Relaxed surfaces of CoZnSe2 (I-42d)

Miller indices refer to the conventional cell with roughly a = 5.6 Å, c = 11.1 Å. A slab's termination, or an adsorbate's site, needn't be the most stable one. Unless it was free, the lattice is the bulk crystal's, which may come from another functional.

A (100) slab (6 Co, 12 Se and 6 Zn atoms), relaxed in r2SCAN+rVV10 with the first 12 atoms held:
24
Lattice="5.5893 0 0 0 11.1056 0 0 0 22.4039" pbc="T T F"
Zn 2.795 0 9.805
Zn 0 2.776 9.805
Co 2.795 5.553 9.805
Co 0 8.329 9.805
Se 4.192 1.388 11.249
Se 1.444 4.165 11.202
Se 4.192 6.941 11.155
Se 1.35 9.717 11.202
Co 0 0 12.599
Co 2.795 2.776 12.599
Zn 0 5.553 12.599
Zn 2.795 8.329 12.599
Zn 2.797 8.273 8.301
Se 1.37 1.368 8.369
Se 4.204 4.25 8.431
Se 1.169 6.718 8.441
Se 4.395 9.862 8.376
Co 2.779 2.797 9.522
Co 2.779 5.531 12.881
Se 1.169 1.611 13.963
Se 4.205 4.079 13.973
Se 1.371 6.96 14.035
Se 4.395 9.572 14.028
Zn 2.797 0.056 14.103

A (100) slab with CO added as an adsorbate (1 C, 6 Co, 1 O, 12 Se and 6 Zn atoms), relaxed in r2SCAN+rVV10 with the first 14 atoms held:
26
Lattice="5.5893 0 0 0 11.1056 0 0 0 22.4039" pbc="T T F"
Se 1.37 1.368 7.119
Zn 2.797 8.273 7.051
Se 4.395 9.862 7.126
Se 4.204 4.25 7.181
Se 1.169 6.718 7.191
Co 2.779 2.797 8.272
Zn 2.795 0 8.555
Zn 0 2.776 8.555
Co 2.795 5.553 8.555
Co 0 8.329 8.555
Se 4.192 6.941 9.905
Se 4.192 1.388 9.999
Se 1.444 4.165 9.952
Se 1.35 9.717 9.952
Co 2.807 2.768 11.358
Zn 2.788 8.45 11.446
Co 0.054 11.096 11.39
Co 2.696 5.529 11.626
Zn 5.515 5.735 11.611
Se 1.228 1.581 12.729
Se 4.146 4.114 12.774
Se 4.415 9.622 12.83
Se 1.457 7.016 12.913
Zn 3.149 0.4 13.21
C 4.185 1.532 14.762
O 4.526 1.901 15.77

A (100) slab (6 Co, 12 Se and 6 Zn atoms), relaxed in r2SCAN+rVV10 with the first 14 atoms held:
24
Lattice="5.5893 0 0 0 11.1056 0 0 0 22.4039" pbc="T T F"
Se 1.37 1.368 7.119
Zn 2.797 8.273 7.051
Se 4.395 9.862 7.126
Se 4.204 4.25 7.181
Se 1.169 6.718 7.191
Co 2.779 2.797 8.272
Zn 2.795 0 8.555
Zn 0 2.776 8.555
Co 2.795 5.553 8.555
Co 0 8.329 8.555
Se 4.192 6.941 9.905
Se 4.192 1.388 9.999
Se 1.444 4.165 9.952
Se 1.35 9.717 9.952
Co 0.043 0.005 11.397
Co 2.802 2.763 11.378
Zn 2.796 8.397 11.418
Co 2.685 5.516 11.641
Zn 5.497 5.718 11.626
Se 1.173 1.634 12.763
Se 4.135 4.11 12.792
Se 4.414 9.607 12.833
Zn 2.823 0.103 12.887
Se 1.442 7.021 12.908

A (100) slab (6 Co, 12 Se and 6 Zn atoms), relaxed in HSE06+D4 with the first 14 atoms held:
24
Lattice="5.5893 0 0 0 11.1056 0 0 0 22.4039" pbc="T T F"
Se 1.37 1.368 7.119
Zn 2.797 8.273 7.051
Se 4.395 9.862 7.126
Se 4.204 4.25 7.181
Se 1.169 6.718 7.191
Co 2.779 2.797 8.272
Zn 2.795 0 8.555
Zn 0 2.776 8.555
Co 2.795 5.553 8.555
Co 0 8.329 8.555
Se 4.192 6.941 9.905
Se 4.192 1.388 9.999
Se 1.444 4.165 9.952
Se 1.35 9.717 9.952
Zn 2.774 8.399 11.418
Co 0.027 11.094 11.43
Co 2.799 2.73 11.458
Zn 5.541 5.667 11.574
Co 2.773 5.546 11.718
Se 4.22 4.089 12.836
Se 1.182 1.582 12.875
Se 1.404 7.021 12.903
Se 4.406 9.546 12.871
Zn 2.804 0.02 13.078
